Relaxed point defects in AgCu9Be5Si5Te20 (I-4)

Each is one defect in a periodic cell, named by the atoms that it adds and removes. Nearby atoms may have rearranged, and its site needn't be the most stable one. Unless it was free, the lattice is the bulk crystal's, which may come from another functional.

One interstitial H atom (Ag2Be10Cu18HSi10Te40, charge +1), loosely relaxed in r2SCAN+rVV10:
81
Lattice="0 0 11.4958 13.1834 0 0 0 13.1834 0" pbc="T T T"
Cu 10.518 7.923 0.013
Si 1.306 9.188 0.001
Si 9.191 11.868 0.003
Ag 0.002 13.163 0.003
Te 0.613 4.769 1.393
Te 5.948 2.006 1.477
Te 9.938 3.225 1.472
Te 4.652 5.865 1.497
Te 8.529 7.301 1.486
Te 12.533 8.482 1.49
Te 3.247 9.944 1.462
Te 7.249 11.128 1.465
Te 2.134 0.627 1.565
Te 11.074 12.51 1.573
H 0.156 3.049 2.051
Be 5.282 3.915 2.832
Cu 9.259 5.269 2.823
Cu 3.918 7.913 2.825
Be 10.539 1.296 2.885
Cu 1.329 2.682 2.946
Be 7.926 9.239 2.856
Cu 11.862 10.486 2.918
Be 2.676 11.843 2.906
Cu 6.607 13.153 2.875
Be 13.164 6.622 2.957
Te 7.239 4.463 4.159
Te 5.948 8.701 4.167
Te 0.727 11.219 4.249
Te 8.634 0.645 4.27
Te 12.445 1.921 4.304
Te 3.358 3.353 4.278
Te 11.245 5.938 4.266
Te 1.933 7.232 4.254
Te 9.83 9.833 4.282
Te 4.571 12.521 4.276
Cu 3.933 1.326 5.747
Si 7.893 2.586 5.731
Cu 11.847 3.946 5.745
Ag 6.575 6.576 5.73
Cu 1.336 9.233 5.736
Si 5.287 10.565 5.743
Si 2.589 5.288 5.769
Si 10.569 7.896 5.766
Cu 9.238 11.844 5.759
Si 0.02 13.136 5.771
Te 1.96 0.695 7.244
Te 5.945 1.899 7.228
Te 9.83 3.347 7.204
Te 0.651 4.544 7.23
Te 12.532 8.61 7.218
Te 3.345 9.81 7.217
Te 7.237 11.252 7.239
Te 11.236 12.453 7.242
Te 4.477 5.92 7.324
Te 8.685 7.235 7.316
Cu 10.5 1.315 8.572
Be 1.336 2.639 8.593
Be 9.229 5.258 8.615
Cu 0.006 6.582 8.621
Be 3.947 7.897 8.637
Be 11.867 10.509 8.604
Cu 2.692 11.843 8.594
Be 6.601 13.171 8.618
Cu 5.284 3.895 8.653
Cu 7.919 9.266 8.667
Te 12.542 2.093 9.907
Te 0.654 11.055 9.915
Te 8.516 0.636 9.998
Te 3.25 3.225 10.009
Te 7.312 4.632 10.006
Te 11.125 5.962 9.981
Te 2.03 7.235 10.029
Te 5.879 8.526 9.994
Te 9.956 9.934 10.031
Te 4.688 12.522 10.007
Si 11.788 3.981 11.396
Si 4.011 1.292 11.493
Cu 7.925 2.635 11.481
Cu 2.701 5.236 11.469
Si 6.591 6.581 11.486
Cu 5.26 10.512 11.48

One interstitial H atom (Ag2Be10Cu18HSi10Te40, charge -1), loosely relaxed in r2SCAN+rVV10:
81
Lattice="0 0 11.4958 13.1834 0 0 0 13.1834 0" pbc="T T T"
Si 3.993 1.294 0.018
Cu 7.898 2.661 0
Cu 2.674 5.242 0.002
Si 6.589 6.583 0.018
Cu 10.499 7.88 0.005
Si 1.312 9.176 0.001
Si 9.2 11.88 0.037
Ag 13.18 13.161 0.014
Te 9.922 3.248 1.44
Te 5.941 2.01 1.503
Te 0.665 4.676 1.488
Te 4.653 5.851 1.513
Te 8.53 7.3 1.52
Te 12.533 8.447 1.459
Te 3.269 9.917 1.466
Te 7.246 11.141 1.49
Te 2.127 0.624 1.592
Te 11.07 12.541 1.605
Cu 9.284 5.261 2.849
Be 10.569 1.397 2.897
Cu 1.387 2.693 2.899
Be 5.284 3.915 2.882
Be 0.021 6.577 2.882
Cu 3.949 7.904 2.856
Be 7.954 9.263 2.885
Cu 11.94 10.466 2.866
Be 2.724 11.834 2.899
Cu 6.637 13.169 2.924
Te 12.491 2.06 4.211
Te 7.261 4.459 4.185
Te 5.974 8.708 4.195
Te 0.822 11.139 4.21
Te 8.678 0.652 4.313
Te 3.395 3.314 4.318
Te 11.274 5.961 4.273
Te 1.941 7.215 4.261
Te 9.878 9.875 4.289
Te 4.589 12.531 4.299
H 11.498 12.53 4.549
Si 12.666 12.984 5.395
Cu 3.853 1.272 5.84
Si 7.894 2.577 5.768
Cu 11.853 3.973 5.772
Si 2.606 5.257 5.757
Ag 6.596 6.571 5.757
Si 10.586 7.916 5.76
Cu 1.361 9.199 5.768
Si 5.263 10.567 5.765
Cu 9.236 11.835 5.85
Te 1.75 0.658 7.125
Te 5.926 1.893 7.249
Te 9.844 3.335 7.236
Te 0.678 4.533 7.244
Te 12.534 8.619 7.237
Te 4.478 5.932 7.329
Te 8.716 7.231 7.333
Te 3.336 9.832 7.256
Te 7.205 11.243 7.261
Te 11.17 12.438 7.412
Be 1.372 2.555 8.546
Cu 2.63 11.942 8.539
Be 9.261 5.248 8.643
Cu 0.026 6.576 8.622
Be 3.95 7.911 8.646
Be 6.575 13.166 8.639
Cu 10.49 1.34 8.682
Cu 5.27 3.899 8.666
Cu 7.918 9.259 8.675
Be 11.857 10.497 8.662
Te 12.567 2.113 9.933
Te 0.667 11.052 9.931
Te 8.473 0.64 10.039
Te 3.236 3.223 10.029
Te 7.308 4.651 10.007
Te 11.163 5.92 10.009
Te 2.054 7.237 10.028
Te 5.883 8.529 10.014
Te 4.646 12.532 10.001
Te 9.939 9.922 10.075
Si 11.894 3.979 11.492
Cu 5.259 10.537 11.48

One interstitial H atom (Ag2Be10Cu18HSi10Te40, atomic moments summing to 0.6 μB), relaxed in r2SCAN+rVV10:
81
Lattice="0 0 11.4958 13.1834 0 0 0 13.1834 0" pbc="T T T"
Ag 0.007 0.019 0.007
Cu 7.958 2.665 0.005
Si 11.917 3.978 0.036
Si 6.604 6.587 0.008
Cu 10.549 7.931 0.014
Si 9.204 11.885 0.012
Te 2.202 0.561 1.548
Te 5.97 2.021 1.475
Te 9.964 3.236 1.501
Te 0.679 4.841 1.462
Te 4.663 5.867 1.503
Te 8.554 7.309 1.492
Te 12.54 8.558 1.503
Te 3.256 9.924 1.47
Te 7.255 11.136 1.467
H 13.057 2.258 1.637
Te 11.072 12.558 1.586
Cu 1.051 2.603 2.641
Cu 3.93 7.906 2.844
Be 10.523 1.325 2.931
Be 5.226 3.891 2.852
Cu 9.25 5.267 2.851
Be 13.18 6.672 2.91
Be 7.938 9.246 2.857
Cu 11.86 10.544 2.931
Be 2.704 11.81 2.926
Cu 6.609 13.165 2.875
Te 3.216 3.309 4.181
Te 7.204 4.461 4.166
Te 5.964 8.711 4.178
Te 8.619 0.651 4.297
Te 12.424 1.936 4.344
Te 11.261 5.963 4.261
Te 1.933 7.262 4.268
Te 9.837 9.843 4.288
Te 0.727 11.25 4.268
Te 4.581 12.528 4.285
Cu 3.892 1.358 5.717
Si 7.883 2.604 5.749
Si 2.587 5.262 5.723
Cu 11.844 3.978 5.77
Ag 6.604 6.588 5.75
Si 10.58 7.902 5.772
Cu 1.336 9.261 5.751
Si 5.305 10.58 5.751
Cu 9.26 11.852 5.77
Si 0.004 13.172 5.788
Te 5.916 1.909 7.216
Te 9.829 3.357 7.22
Te 0.668 4.554 7.233
Te 12.536 8.617 7.232
Te 3.362 9.823 7.217
Te 7.256 11.262 7.244
Te 1.955 0.708 7.257
Te 4.473 5.91 7.297
Te 8.71 7.23 7.339
Te 11.247 12.447 7.272
Be 6.611 0.005 8.606
Cu 10.519 1.324 8.583
Be 1.35 2.654 8.61
Cu 13.179 6.58 8.629
Be 3.955 7.902 8.617
Be 11.875 10.509 8.625
Cu 2.695 11.853 8.59
Cu 5.276 3.901 8.663
Be 9.267 5.263 8.663
Cu 7.916 9.266 8.669
Te 12.554 2.127 9.916
Te 0.664 11.075 9.924
Te 8.521 0.658 10.003
Te 3.253 3.241 10.042
Te 7.315 4.643 10.011
Te 11.161 5.926 10.044
Te 2.044 7.261 9.999
Te 5.879 8.525 10.001
Te 9.952 9.941 10.038
Te 4.708 12.524 9.99
Si 4.045 1.286 11.487
Cu 2.702 5.291 11.474
Si 1.315 9.196 11.487
Cu 5.257 10.518 11.485
